Relaxed structures from a DFT study of P substituting for Al at the coincidence interface of Al3Sc(111) with two sheets of graphene

They can include metastable forms and reference structures, such as a clean host or a free molecule. Learned potentials proposed many of the starting structures, and made any amorphous part.

A periodic cell (Al80PSc27), relaxed in r2SCAN+rVV10:
108
Lattice="12.2402 0 0 0 12.2402 0 0 0 12.2402" pbc="T T T"
Al 6.119 2.042 0
Al 2.034 6.114 -0.001
Al 10.205 6.115 0
Sc -0.001 8.163 0.007
Sc 4.078 8.162 0
Sc 8.16 8.164 0
Al 2.034 10.211 -0.001
Al 10.205 10.212 0
Sc -0.001 0.087 0.085
Sc -0.001 3.999 0.085
Al 6.119 0.003 2.041
P 0.004 2.043 2.041
Al 4.089 2.043 2.042
Al 8.149 2.043 2.041
Al 2.097 4.101 2.041
Al 6.119 4.083 2.042
Al 10.142 4.102 2.041
Al -0.001 6.11 2.041
Al 4.083 6.128 2.041
Al 8.158 6.128 2.042
Al 2.039 8.162 2.041
Al 6.12 8.163 2.041
Al 10.199 8.164 2.041
Al 4.082 10.198 2.04
Al 8.157 10.198 2.041
Al 12.238 10.216 2.041
Al 2.097 12.225 2.041
Al 10.142 12.225 2.041
Sc -0.001 0.086 3.997
Sc -0.001 3.999 3.997
Sc 4.086 0.001 4.085
Sc 8.153 0 4.084
Al 2.096 2.042 4.099
Al 6.119 2.043 4.082
Al 10.142 2.043 4.101
Sc 4.086 4.085 4.085
Sc 8.153 4.086 4.085
Al 2.033 6.114 4.083
Al 6.12 6.127 4.084
Al 10.205 6.115 4.083
Sc -0.001 8.163 4.075
Sc 4.079 8.162 4.082
Sc 8.16 8.164 4.082
Al 2.034 10.211 4.083
Al 6.12 10.2 4.084
Al 10.205 10.211 4.082
Al 2.034 0.001 6.113
Al 6.12 0.001 6.125
Al 10.206 0.002 6.114
Al -0.001 2.043 6.11
Al 4.083 2.043 6.125
Al 8.158 2.043 6.127
Al 2.033 4.085 6.112
Al 6.12 4.086 6.125
Al 10.205 4.084 6.113
Al 4.076 6.123 6.123
Al 8.164 6.124 6.122
Al 12.239 6.107 6.105
Al 2.033 8.164 6.117
Al 6.12 8.163 6.125
Al 10.206 8.162 6.116
Al 0 10.219 6.105
Al 4.075 10.203 6.122
Al 8.164 10.202 6.122
Sc 0 0.008 8.162
Sc 4.078 0.002 8.161
Sc 8.161 0.002 8.161
Al 2.038 2.043 8.162
Al 6.12 2.043 8.161
Al 10.201 2.043 8.16
Sc -0.001 4.078 8.161
Sc 4.078 4.083 8.161
Sc 8.161 4.084 8.161
Al 2.033 6.12 8.161
Al 6.12 6.126 8.161
Al 10.206 6.119 8.161
Sc -0.001 8.163 8.161
Sc 4.068 8.163 8.161
Sc 8.171 8.163 8.161
Al 2.033 10.206 8.162
Al 6.119 10.2 8.161
Al 10.206 10.207 8.162
Al 2.034 0.001 10.21
Al 6.119 0 10.197
Al 10.205 0.002 10.21
Al -0.001 2.043 10.213
Al 4.082 2.043 10.196
Al 8.156 2.043 10.197
Al 2.033 4.084 10.209
Al 6.12 4.085 10.197
Al 10.205 4.085 10.209
Al -0.001 6.107 10.217
Al 4.075 6.125 10.2
Al 8.164 6.123 10.2
Al 2.033 8.164 10.205
Al 6.119 8.163 10.197
Al 10.206 8.162 10.206
Al 0 10.219 10.218
Al 4.075 10.202 10.2
Al 8.163 10.203 10.2
Sc 4.085 0 12.238
Sc 8.152 0.001 12.238
Al 2.097 2.043 12.222
Al 10.142 2.043 12.223
Sc 4.086 4.086 12.238
Sc 8.152 4.085 12.237
Al 6.12 6.127 12.238
Al 6.119 10.199 12.238

A periodic cell (Al53C64PSc18), relaxed in r2SCAN+rVV10 with the first 44 atoms held:
136
Lattice="8.6554 4.9972 0 -8.6554 4.9972 0 0 0 22.6063" pbc="T T T"
C -0.731 1.244 16.466
C 2.155 1.244 16.472
C -2.894 2.493 16.453
C -0.009 2.493 16.47
C 1.433 2.492 16.475
C 4.319 2.493 16.47
C -5.058 3.741 16.466
C -2.172 3.741 16.467
C -0.73 3.742 16.472
C 2.155 3.742 16.477
C 3.598 3.743 16.466
C 6.482 3.743 16.467
C -7.221 4.992 16.475
C -4.337 4.991 16.477
C -2.893 4.991 16.479
C -0.01 4.992 16.477
C 1.433 4.992 16.479
C 4.319 4.992 16.453
C 5.761 4.992 16.453
C 8.646 4.992 16.477
C -5.058 6.242 16.475
C -2.172 6.242 16.477
C -0.73 6.241 16.475
C 2.155 6.242 16.467
C 3.598 6.241 16.453
C 6.482 6.241 16.453
C -2.894 7.49 16.472
C -0.008 7.489 16.477
C 1.434 7.49 16.472
C 4.319 7.49 16.453
C -0.73 8.739 16.479
C 2.155 8.739 16.47
Al -2.2 2.061 20.087
Al 0.738 2.064 20.078
Al -6.503 4.604 20.078
Al -0.728 4.604 20.079
Al 5.04 4.607 20.087
Al -5.081 7.057 20.078
Al -2.149 7.057 20.079
Al 0.686 7.061 20.079
Al 3.625 7.058 20.087
Sc -3.615 4.575 20.22
Sc 2.155 4.575 20.22
Sc 7.925 4.575 20.22
Al -0.734 1.256 2.312
Sc 2.152 1.257 2.303
Al -5.059 3.754 2.31
Al -2.175 3.752 2.317
Al 0.706 3.752 2.318
Al 3.59 3.754 2.309
Al 6.479 3.754 2.311
Al -3.619 6.248 2.307
Sc -0.733 6.249 2.312
Al 2.152 6.248 2.307
Sc 5.037 6.254 2.304
Al 0.706 8.752 2.309
Al -2.169 2.1 4.678
Al 0.7 2.099 4.678
Al 3.587 2.091 4.673
Al -6.502 4.59 4.665
Sc -3.622 4.592 4.675
Al -0.735 4.577 4.699
Sc 2.15 4.593 4.676
Al 5.031 4.589 4.666
Sc 7.92 4.588 4.675
Al -2.179 7.085 4.672
Al 0.71 7.085 4.67
Al 3.6 7.088 4.674
Sc 5.032 2.931 7.002
Al -7.963 5.386 7.008
Al 6.49 5.385 7.011
Al -0.737 7.927 7.043
Sc 2.15 7.928 6.999
Sc -0.737 2.891 7.104
Al -3.62 2.96 7.066
Al 2.147 2.96 7.068
Al -5.051 5.42 7.085
Al -2.214 5.413 7.073
Al 0.738 5.413 7.074
Al 3.576 5.418 7.086
P -0.736 1.133 9.313
Sc 1.997 1.287 9.36
Sc -0.739 6.269 9.365
Sc 5.181 6.284 9.36
Al -5.07 3.788 9.526
Al 3.591 3.789 9.526
Al -2.244 3.887 9.514
Al 0.768 3.889 9.514
Al -3.688 6.256 9.515
Al 2.214 6.255 9.513
Al -2.126 8.742 9.475
Al 0.647 8.745 9.469
C 0.075 0.156 13.105
C -2.087 1.406 13.094
C 0.796 1.406 13.095
C 2.24 1.406 13.101
C -4.253 2.657 13.112
C -1.366 2.656 13.101
C 0.075 2.656 13.102
C 2.962 2.656 13.114
C 4.404 2.655 13.123
C -6.416 3.904 13.124
C -3.53 3.905 13.12
C -2.088 3.905 13.117
C 0.797 3.905 13.119
C 2.24 3.905 13.123
C 5.125 3.904 13.12
C 6.567 3.904 13.12
C -5.694 5.153 13.115
C -4.252 5.154 13.124
C -1.366 5.154 13.129
C 0.076 5.154 13.132
C 2.961 5.154 13.125
C 4.403 5.153 13.112
C 7.289 5.153 13.104
C -3.53 6.403 13.127
C -2.088 6.403 13.134
C 0.797 6.403 13.138
C 2.24 6.403 13.13
C 5.125 6.403 13.097
C -1.366 7.652 13.134
C 0.076 7.652 13.137
C 2.961 7.652 13.125
C 0.797 8.901 13.123
Al 0.732 0.433 22.518
Al -3.617 2.89 22.522
Al 2.153 2.89 22.521
Al -5.08 5.428 22.518
Al -2.149 5.43 22.518
Al 0.688 5.428 22.518
Al 3.617 5.428 22.518
Al 6.461 5.428 22.52
Al -0.733 7.887 22.523
Sc -0.731 2.917 22.587
Sc 5.04 2.917 22.584
Sc 2.152 7.915 22.584

A periodic cell (Al53C64PSc18), relaxed in r2SCAN+rVV10 with the first 44 atoms held:
136
Lattice="8.6554 4.9972 0 -8.6554 4.9972 0 0 0 22.6063" pbc="T T T"
C -0.731 1.244 16.466
C 2.155 1.244 16.472
C -2.894 2.493 16.453
C -0.009 2.493 16.47
C 1.433 2.492 16.475
C 4.319 2.493 16.47
C -5.058 3.741 16.466
C -2.172 3.741 16.467
C -0.73 3.742 16.472
C 2.155 3.742 16.477
C 3.598 3.743 16.466
C 6.482 3.743 16.467
C -7.221 4.992 16.475
C -4.337 4.991 16.477
C -2.893 4.991 16.479
C -0.01 4.992 16.477
C 1.433 4.992 16.479
C 4.319 4.992 16.453
C 5.761 4.992 16.453
C 8.646 4.992 16.477
C -5.058 6.242 16.475
C -2.172 6.242 16.477
C -0.73 6.241 16.475
C 2.155 6.242 16.467
C 3.598 6.241 16.453
C 6.482 6.241 16.453
C -2.894 7.49 16.472
C -0.008 7.489 16.477
C 1.434 7.49 16.472
C 4.319 7.49 16.453
C -0.73 8.739 16.479
C 2.155 8.739 16.47
Al -2.2 2.061 20.087
Al 0.738 2.064 20.078
Al -6.503 4.604 20.078
Al -0.728 4.604 20.079
Al 5.04 4.607 20.087
Al -5.081 7.057 20.078
Al -2.149 7.057 20.079
Al 0.686 7.061 20.079
Al 3.625 7.058 20.087
Sc -3.615 4.575 20.22
Sc 2.155 4.575 20.22
Sc 7.925 4.575 20.22
Al -0.733 1.259 2.316
Sc 2.15 1.256 2.312
Al -5.061 3.753 2.309
Al -2.177 3.753 2.31
Al 0.707 3.752 2.316
Al 3.589 3.757 2.307
Al 6.481 3.756 2.308
Al -3.618 6.253 2.309
Sc -0.732 6.251 2.303
Al 2.151 6.251 2.307
Sc 5.039 6.251 2.302
Al 0.704 8.753 2.307
Al -2.167 2.096 4.675
Al 0.698 2.098 4.696
Al 3.591 2.096 4.67
Al -6.51 4.591 4.672
Sc -3.623 4.593 4.675
Al -0.732 4.579 4.677
Sc 2.153 4.591 4.677
Al 5.038 4.598 4.673
Sc 7.922 4.589 4.678
Al -2.175 7.093 4.661
Al 0.704 7.083 4.671
Al 3.593 7.086 4.662
Sc 5.04 2.93 6.997
Al -3.65 2.962 7.007
Al -5.065 5.43 7.046
Al -2.222 5.436 7.013
Sc 2.151 7.923 6.997
Al 0.679 0.409 7.073
Sc -0.768 2.949 7.094
Al 2.157 2.965 7.072
Al 0.731 5.415 7.067
Al 3.582 5.419 7.084
Al 6.501 5.414 7.067
Al -0.734 7.944 7.088
P -2.287 3.824 9.317
Sc 2.149 1.27 9.37
Sc -0.798 6.13 9.359
Sc 5.121 6.389 9.358
Al -0.665 1.162 9.499
Al -5.061 3.827 9.47
Al 0.838 3.758 9.508
Al 3.613 3.825 9.508
Al 6.496 3.75 9.537
Al -3.672 6.24 9.479
Al 2.172 6.26 9.534
Al 0.665 8.715 9.518
C -2.124 1.261 13.109
C 0.759 1.26 13.117
C -4.29 2.511 13.107
C -1.404 2.511 13.116
C 0.038 2.51 13.122
C 2.924 2.511 13.118
C -6.454 3.759 13.126
C -3.567 3.76 13.114
C -2.126 3.759 13.117
C 0.76 3.759 13.128
C 2.202 3.76 13.128
C 5.088 3.759 13.124
C -8.617 5.008 13.129
C -5.731 5.007 13.116
C -4.289 5.008 13.12
C -1.404 5.008 13.126
C 0.039 5.009 13.133
C 2.923 5.008 13.127
C 4.365 5.007 13.116
C 7.252 5.008 13.126
C -6.453 6.258 13.11
C -3.568 6.258 13.125
C -2.125 6.258 13.131
C 0.76 6.258 13.14
C 2.202 6.258 13.131
C 5.088 6.257 13.101
C -4.289 7.507 13.125
C -1.404 7.507 13.139
C 0.038 7.507 13.142
C 2.923 7.507 13.122
C -2.125 8.756 13.13
C 0.76 8.756 13.134
Al 0.735 0.432 22.518
Al -3.616 2.888 22.521
Al 2.154 2.885 22.52
Al -5.079 5.427 22.521
Al -2.151 5.427 22.518
Al 0.692 5.426 22.52
Al 3.617 5.427 22.518
Al 6.463 5.426 22.52
Al -0.731 7.886 22.519
Sc -0.731 2.916 22.585
Sc 5.04 2.915 22.583
Sc 2.155 7.914 22.582

A periodic cell (Al53C64PSc18), relaxed in r2SCAN+rVV10 with the first 44 atoms held:
136
Lattice="8.6554 4.9972 0 -8.6554 4.9972 0 0 0 22.6063" pbc="T T T"
C -0.731 1.244 16.466
C 2.155 1.244 16.472
C -2.894 2.493 16.453
C -0.009 2.493 16.47
C 1.433 2.492 16.475
C 4.319 2.493 16.47
C -5.058 3.741 16.466
C -2.172 3.741 16.467
C -0.73 3.742 16.472
C 2.155 3.742 16.477
C 3.598 3.743 16.466
C 6.482 3.743 16.467
C -7.221 4.992 16.475
C -4.337 4.991 16.477
C -2.893 4.991 16.479
C -0.01 4.992 16.477
C 1.433 4.992 16.479
C 4.319 4.992 16.453
C 5.761 4.992 16.453
C 8.646 4.992 16.477
C -5.058 6.242 16.475
C -2.172 6.242 16.477
C -0.73 6.241 16.475
C 2.155 6.242 16.467
C 3.598 6.241 16.453
C 6.482 6.241 16.453
C -2.894 7.49 16.472
C -0.008 7.489 16.477
C 1.434 7.49 16.472
C 4.319 7.49 16.453
C -0.73 8.739 16.479
C 2.155 8.739 16.47
Al -2.2 2.061 20.087
Al 0.738 2.064 20.078
Al -6.503 4.604 20.078
Al -0.728 4.604 20.079
Al 5.04 4.607 20.087
Al -5.081 7.057 20.078
Al -2.149 7.057 20.079
Al 0.686 7.061 20.079
Al 3.625 7.058 20.087
Sc -3.615 4.575 20.22
Sc 2.155 4.575 20.22
Sc 7.925 4.575 20.22
Al -0.733 1.251 2.306
Sc 2.152 1.257 2.302
Al -5.062 3.754 2.31
Al -2.178 3.755 2.309
Al 0.712 3.755 2.308
Al 3.595 3.752 2.317
Al 6.476 3.751 2.318
Al 2.151 6.249 2.307
Sc 5.037 6.249 2.312
Al -3.619 6.253 2.311
Sc -0.733 6.254 2.302
Al 0.705 8.752 2.308
Al -2.175 2.088 4.669
Al 0.715 2.091 4.673
Al 3.602 2.1 4.676
Al -6.508 4.589 4.665
Sc -3.62 4.588 4.674
Al -0.732 4.59 4.664
Sc 2.149 4.593 4.674
Al 5.036 4.577 4.698
Sc 7.921 4.593 4.675
Al -2.185 7.096 4.676
Al 0.703 7.089 4.672
Al 3.592 7.085 4.671
Al -3.621 2.93 7.041
Sc -0.734 2.931 6.997
Al -5.05 5.385 7.01
Al -2.191 5.385 7.007
Sc 2.147 7.928 7
Al 0.692 0.421 7.085
Al 2.151 2.96 7.066
Al 0.72 5.42 7.085
Al 3.558 5.414 7.07
Al 6.509 5.413 7.071
Sc -3.621 7.888 7.102
Al -0.737 7.958 7.067
P -3.623 6.13 9.318
Sc -6.358 6.284 9.359
Sc -0.889 6.284 9.358
Sc 5.032 6.269 9.364
Al -0.671 1.258 9.504
Al -5.01 3.743 9.468
Al -2.236 3.744 9.469
Al 0.702 3.788 9.531
Al 3.526 3.888 9.503
Al 6.539 3.89 9.508
Al 2.083 6.256 9.512
Al 0.708 8.788 9.531
C -2.092 1.281 13.116
C 0.791 1.28 13.116
C -4.258 2.531 13.113
C -1.371 2.53 13.123
C 0.07 2.53 13.125
C 2.957 2.531 13.108
C -6.421 3.779 13.123
C -3.535 3.78 13.117
C -2.093 3.779 13.123
C 0.792 3.78 13.13
C 2.234 3.78 13.125
C 5.12 3.779 13.118
C -8.585 5.028 13.127
C -5.698 5.027 13.107
C -4.256 5.029 13.113
C -1.371 5.028 13.129
C 0.071 5.029 13.139
C 2.955 5.028 13.127
C 4.398 5.028 13.114
C 7.284 5.028 13.126
C -6.421 6.278 13.102
C -3.536 6.278 13.114
C -2.093 6.278 13.123
C 0.792 6.278 13.141
C 2.234 6.278 13.133
C 5.12 6.278 13.106
C -4.256 7.527 13.114
C -1.371 7.527 13.13
C 0.071 7.527 13.139
C 2.955 7.527 13.124
C -2.093 8.777 13.125
C 0.792 8.776 13.13
Al 0.732 0.432 22.517
Al -3.617 2.89 22.523
Al 2.153 2.889 22.521
Al -5.08 5.428 22.518
Al -2.153 5.43 22.518
Al 0.69 5.428 22.518
Al 3.621 5.43 22.518
Al 6.458 5.428 22.519
Al -0.733 7.887 22.521
Sc -0.733 2.917 22.583
Sc 5.039 2.916 22.586
Sc 2.155 7.915 22.583

A periodic cell (Al53C64PSc18), relaxed in r2SCAN+rVV10 with the first 44 atoms held:
136
Lattice="8.6554 4.9972 0 -8.6554 4.9972 0 0 0 22.6063" pbc="T T T"
C -0.731 1.244 16.466
C 2.155 1.244 16.472
C -2.894 2.493 16.453
C -0.009 2.493 16.47
C 1.433 2.492 16.475
C 4.319 2.493 16.47
C -5.058 3.741 16.466
C -2.172 3.741 16.467
C -0.73 3.742 16.472
C 2.155 3.742 16.477
C 3.598 3.743 16.466
C 6.482 3.743 16.467
C -7.221 4.992 16.475
C -4.337 4.991 16.477
C -2.893 4.991 16.479
C -0.01 4.992 16.477
C 1.433 4.992 16.479
C 4.319 4.992 16.453
C 5.761 4.992 16.453
C 8.646 4.992 16.477
C -5.058 6.242 16.475
C -2.172 6.242 16.477
C -0.73 6.241 16.475
C 2.155 6.242 16.467
C 3.598 6.241 16.453
C 6.482 6.241 16.453
C -2.894 7.49 16.472
C -0.008 7.489 16.477
C 1.434 7.49 16.472
C 4.319 7.49 16.453
C -0.73 8.739 16.479
C 2.155 8.739 16.47
Al -2.2 2.061 20.087
Al 0.738 2.064 20.078
Al -6.503 4.604 20.078
Al -0.728 4.604 20.079
Al 5.04 4.607 20.087
Al -5.081 7.057 20.078
Al -2.149 7.057 20.079
Al 0.686 7.061 20.079
Al 3.625 7.058 20.087
Sc -3.615 4.575 20.22
Sc 2.155 4.575 20.22
Sc 7.925 4.575 20.22
Al -0.733 1.255 2.297
Sc 2.149 1.257 2.304
Al 3.591 3.748 2.306
Al 6.478 3.748 2.305
Al -5.057 3.759 2.314
Al -2.186 3.759 2.313
Al 0.697 3.752 2.311
Al -3.62 6.237 2.326
Sc 5.035 6.246 2.293
Sc -0.735 6.253 2.304
Al 2.147 6.252 2.297
Al 0.716 8.751 2.308
Al -2.164 2.067 4.613
Al 3.577 7.064 4.613
Al 0.699 2.098 4.679
Al 3.586 2.091 4.671
Al -6.5 4.598 4.677
Al -0.744 4.598 4.678
Sc 2.137 4.59 4.655
Al 5.032 4.589 4.658
Sc 7.929 4.59 4.654
Al -2.174 7.088 4.671
Al 0.715 7.096 4.679
Sc -3.622 4.546 4.768
Sc -0.886 2.947 7.006
P -3.624 3.036 6.995
Sc 5.033 2.954 7.002
Al 3.521 5.353 7.004
Al 6.544 5.353 7.006
Sc 2.295 7.942 7.004
Al 0.695 0.434 7.065
Al 2.099 2.968 7.06
Al 0.714 5.433 7.066
Al -5.056 5.496 7.102
Al -2.189 5.495 7.102
Al -0.688 7.965 7.06
Sc 5.029 6.421 9.096
Sc 2.134 1.331 9.376
Sc -0.728 6.328 9.376
Al -0.761 1.294 9.458
Al 0.71 3.829 9.506
Al 3.555 3.863 9.476
Al 6.505 3.861 9.482
Al -3.623 6.327 9.543
Al 2.167 6.293 9.462
Al 0.695 8.828 9.505
Al -5.056 3.886 9.59
Al -2.193 3.885 9.602
C -2.06 1.267 13.122
C 0.823 1.267 13.123
C -4.225 2.517 13.125
C -1.339 2.517 13.128
C 0.103 2.517 13.131
C 2.988 2.518 13.125
C -6.389 3.766 13.134
C -3.503 3.766 13.132
C -2.061 3.766 13.134
C 0.824 3.766 13.138
C 2.267 3.767 13.134
C 5.152 3.766 13.127
C -8.553 5.015 13.131
C -5.667 5.014 13.128
C -4.224 5.015 13.136
C -1.339 5.016 13.146
C 0.103 5.016 13.147
C 2.988 5.015 13.133
C 4.43 5.015 13.123
C 7.316 5.015 13.129
C -6.389 6.265 13.119
C -3.503 6.264 13.136
C -2.061 6.265 13.144
C 0.824 6.264 13.146
C 2.267 6.264 13.137
C 5.152 6.264 13.117
C -4.224 7.514 13.13
C -1.339 7.514 13.141
C 0.103 7.514 13.144
C 2.988 7.513 13.132
C -2.061 8.763 13.132
C 0.824 8.763 13.136
Al 0.736 0.434 22.512
Al -3.618 2.891 22.521
Al 2.152 2.888 22.52
Al -5.078 5.426 22.521
Al -2.157 5.427 22.521
Al 0.685 5.43 22.513
Al 3.616 5.429 22.512
Al 6.459 5.428 22.513
Al -0.734 7.885 22.52
Sc -0.733 2.919 22.579
Sc 5.037 2.915 22.583
Sc 2.152 7.916 22.578

A periodic cell (Al53C64PSc18), relaxed in r2SCAN+rVV10 with the first 44 atoms held:
136
Lattice="8.6554 4.9972 0 -8.6554 4.9972 0 0 0 22.6063" pbc="T T T"
C -0.731 1.244 16.466
C 2.155 1.244 16.472
C -2.894 2.493 16.453
C -0.009 2.493 16.47
C 1.433 2.492 16.475
C 4.319 2.493 16.47
C -5.058 3.741 16.466
C -2.172 3.741 16.467
C -0.73 3.742 16.472
C 2.155 3.742 16.477
C 3.598 3.743 16.466
C 6.482 3.743 16.467
C -7.221 4.992 16.475
C -4.337 4.991 16.477
C -2.893 4.991 16.479
C -0.01 4.992 16.477
C 1.433 4.992 16.479
C 4.319 4.992 16.453
C 5.761 4.992 16.453
C 8.646 4.992 16.477
C -5.058 6.242 16.475
C -2.172 6.242 16.477
C -0.73 6.241 16.475
C 2.155 6.242 16.467
C 3.598 6.241 16.453
C 6.482 6.241 16.453
C -2.894 7.49 16.472
C -0.008 7.489 16.477
C 1.434 7.49 16.472
C 4.319 7.49 16.453
C -0.73 8.739 16.479
C 2.155 8.739 16.47
Al -2.2 2.061 20.087
Al 0.738 2.064 20.078
Al -6.503 4.604 20.078
Al -0.728 4.604 20.079
Al 5.04 4.607 20.087
Al -5.081 7.057 20.078
Al -2.149 7.057 20.079
Al 0.686 7.061 20.079
Al 3.625 7.058 20.087
Sc -3.615 4.575 20.22
Sc 2.155 4.575 20.22
Sc 7.925 4.575 20.22
Al -0.731 1.264 2.309
Sc 2.152 1.251 2.303
Al -5.069 3.743 2.309
Al -2.18 3.749 2.297
Al 0.716 3.755 2.311
Al 3.579 3.759 2.327
Al 6.473 3.754 2.305
Al 2.152 6.242 2.309
Al -3.624 6.253 2.303
Sc -0.737 6.252 2.292
Sc 5.038 6.25 2.304
Al 0.708 8.752 2.296
Al -0.764 4.586 4.614
Al 0.694 7.111 4.611
Al -2.168 2.092 4.677
Al 0.718 2.092 4.673
Al 3.589 2.086 4.668
Al -6.504 4.577 4.681
Sc -3.627 4.577 4.656
Al 5.035 4.592 4.672
Sc 7.926 4.598 4.657
Al -2.18 7.087 4.651
Al 3.596 7.075 4.674
Sc 2.11 4.61 4.767
Sc -0.643 3.043 7.007
Al -2.277 5.396 7.007
P 0.81 5.362 7.007
Sc 2.087 7.78 7.003
Sc -3.597 7.905 6.998
Al -0.763 8.018 7.003
Al 0.711 0.413 7.064
Al -3.612 2.926 7.065
Al 2.213 2.897 7.102
Al -5.057 5.355 7.061
Al 3.648 5.379 7.105
Al 6.537 5.448 7.063
Sc -0.601 6.181 9.099
Sc -6.459 6.218 9.378
Sc 5.093 6.237 9.38
Al -0.683 1.227 9.5
Al -5.007 3.728 9.504
Al 3.645 3.726 9.544
Al -2.146 3.763 9.473
Al -3.552 6.184 9.481
Al -2.078 8.735 9.485
Al 0.719 8.724 9.465
Al 0.818 3.707 9.611
Al 2.249 6.19 9.601
C 0.123 0.174 13.136
C -2.039 1.424 13.122
C 0.844 1.423 13.127
C 2.287 1.424 13.119
C -4.205 2.675 13.124
C -1.318 2.673 13.129
C 0.123 2.673 13.132
C 3.009 2.674 13.126
C 4.452 2.673 13.131
C -6.369 3.922 13.136
C -3.483 3.923 13.129
C -2.04 3.923 13.132
C 0.845 3.923 13.135
C 2.287 3.923 13.135
C 5.173 3.922 13.131
C 6.615 3.922 13.137
C -5.646 5.171 13.124
C -4.204 5.172 13.13
C -1.319 5.172 13.14
C 0.123 5.172 13.142
C 3.008 5.171 13.134
C 4.451 5.171 13.123
C 7.337 5.171 13.133
C -3.482 6.421 13.133
C -2.04 6.421 13.141
C 0.844 6.421 13.145
C 2.287 6.421 13.138
C 5.173 6.421 13.114
C -1.319 7.67 13.145
C 0.123 7.67 13.148
C 3.008 7.671 13.135
C 0.845 8.919 13.141
Al 0.735 0.434 22.512
Al -3.619 2.884 22.516
Al 2.152 2.891 22.521
Al -5.082 5.428 22.517
Al -2.153 5.427 22.512
Al 0.692 5.425 22.517
Al 3.614 5.426 22.521
Al 6.459 5.426 22.518
Al -0.732 7.884 22.514
Sc -0.731 2.915 22.578
Sc 5.036 2.917 22.581
Sc 2.154 7.912 22.576

A periodic cell (Al53C64PSc18), relaxed in r2SCAN+rVV10 with the first 44 atoms held:
136
Lattice="8.6554 4.9972 0 -8.6554 4.9972 0 0 0 22.6063" pbc="T T T"
C -0.731 1.244 16.466
C 2.155 1.244 16.472
C -2.894 2.493 16.453
C -0.009 2.493 16.47
C 1.433 2.492 16.475
C 4.319 2.493 16.47
C -5.058 3.741 16.466
C -2.172 3.741 16.467
C -0.73 3.742 16.472
C 2.155 3.742 16.477
C 3.598 3.743 16.466
C 6.482 3.743 16.467
C -7.221 4.992 16.475
C -4.337 4.991 16.477
C -2.893 4.991 16.479
C -0.01 4.992 16.477
C 1.433 4.992 16.479
C 4.319 4.992 16.453
C 5.761 4.992 16.453
C 8.646 4.992 16.477
C -5.058 6.242 16.475
C -2.172 6.242 16.477
C -0.73 6.241 16.475
C 2.155 6.242 16.467
C 3.598 6.241 16.453
C 6.482 6.241 16.453
C -2.894 7.49 16.472
C -0.008 7.489 16.477
C 1.434 7.49 16.472
C 4.319 7.49 16.453
C -0.73 8.739 16.479
C 2.155 8.739 16.47
Al -2.2 2.061 20.087
Al 0.738 2.064 20.078
Al -6.503 4.604 20.078
Al -0.728 4.604 20.079
Al 5.04 4.607 20.087
Al -5.081 7.057 20.078
Al -2.149 7.057 20.079
Al 0.686 7.061 20.079
Al 3.625 7.058 20.087
Sc -3.615 4.575 20.22
Sc 2.155 4.575 20.22
Sc 7.925 4.575 20.22
Al -0.74 1.256 2.303
Sc 2.146 1.254 2.292
Al 6.469 3.743 2.309
Al -5.057 3.755 2.312
Al -2.193 3.759 2.326
Al 0.701 3.754 2.304
Al 3.592 3.755 2.297
Al -3.62 6.241 2.309
Sc 5.035 6.248 2.304
Sc -0.735 6.25 2.304
Al 2.153 6.261 2.309
Al 0.703 8.747 2.297
Al 3.576 2.113 4.611
Al -6.537 4.586 4.614
Al -2.183 2.086 4.668
Al 0.703 2.09 4.651
Al -0.738 4.592 4.672
Sc 2.152 4.598 4.657
Al 5.034 4.577 4.681
Sc 7.911 4.577 4.656
Al -2.177 7.074 4.675
Al 0.714 7.089 4.677
Al 3.601 7.088 4.673
Sc -3.663 4.609 4.767
Al 0.606 0.399 7.005
Sc -0.715 2.908 6.999
Al 2.119 3.02 7.003
P -4.968 5.362 7.003
Sc -3.686 7.78 7.004
Sc 2.238 8.038 7.006
Al -3.561 2.896 7.101
Al -2.126 5.378 7.106
Al 0.763 5.448 7.064
Al 3.593 5.409 7.064
Al 6.48 5.354 7.062
Al -0.73 7.924 7.066
Sc -6.375 6.18 9.097
Sc -0.681 6.238 9.381
Sc 5.077 6.218 9.376
Al -0.671 1.185 9.474
Al 0.802 3.736 9.489
Al 3.6 3.725 9.462
Al 2.199 6.224 9.509
Al -2.126 8.727 9.513
Al 0.736 8.76 9.471
Al -4.957 3.706 9.598
Al -2.129 3.727 9.553
Al -3.526 6.191 9.605
C -2.096 1.269 13.124
C 0.788 1.269 13.126
C -4.262 2.519 13.128
C -1.375 2.518 13.131
C 0.067 2.518 13.13
C 2.952 2.519 13.125
C -6.425 3.768 13.135
C -3.54 3.768 13.137
C -2.097 3.768 13.139
C 0.788 3.768 13.134
C 2.23 3.768 13.132
C 5.116 3.767 13.131
C -8.589 5.017 13.134
C -5.703 5.017 13.129
C -4.261 5.017 13.137
C -1.375 5.017 13.147
C 0.067 5.017 13.145
C 2.951 5.017 13.132
C 4.394 5.016 13.123
C 7.28 5.016 13.133
C -6.425 6.266 13.122
C -3.539 6.266 13.137
C -2.097 6.266 13.148
C 0.788 6.266 13.146
C 2.23 6.266 13.138
C 5.116 6.266 13.116
C -4.261 7.516 13.131
C -1.376 7.515 13.147
C 0.066 7.516 13.147
C 2.951 7.515 13.135
C -2.097 8.765 13.138
C 0.788 8.765 13.139
Al 0.731 0.43 22.512
Al -3.62 2.891 22.522
Al 2.152 2.887 22.514
Al -5.08 5.425 22.517
Al -2.157 5.426 22.52
Al 0.687 5.427 22.517
Al 3.619 5.43 22.514
Al 6.458 5.427 22.518
Al -0.735 7.88 22.515
Sc -0.735 2.917 22.581
Sc 5.038 2.914 22.577
Sc 2.152 7.912 22.577
